Relaxed structures from a DFT study of the gas-phase oxidative addition Rh(hfac)(CO) + SiH4 → RhH(SiH3)(hfac)(CO); hfac: hexafluoroacetylacetonate

They can include metastable forms and fragments. Learned potentials proposed many of the starting structures.

A free molecule (6 C, 6 F, 5 H, 3 O, 1 Rh and 1 Si atoms, singlet), relaxed in ωB97X-D3(BJ):
22
pbc="F F F"
Rh 0.106 1.491 0.831
C -0.544 2.375 2.321
O -0.932 2.927 3.236
H 1.113 2.666 0.65
O -1.484 0.129 0.748
C -1.592 -0.809 -0.08
C -0.719 -1.161 -1.12
H -0.961 -2.02 -1.739
C 0.445 -0.439 -1.397
O 0.899 0.585 -0.817
C 1.348 -0.899 -2.565
F 2.568 -1.209 -2.102
F 1.478 0.087 -3.463
F 0.86 -1.976 -3.2
C -2.869 -1.656 0.137
F -3.018 -2.614 -0.792
F -2.821 -2.25 1.339
F -3.954 -0.871 0.098
Si 2.189 1.473 1.803
H 2.218 0.107 2.397
H 2.374 2.467 2.889
H 3.297 1.595 0.826
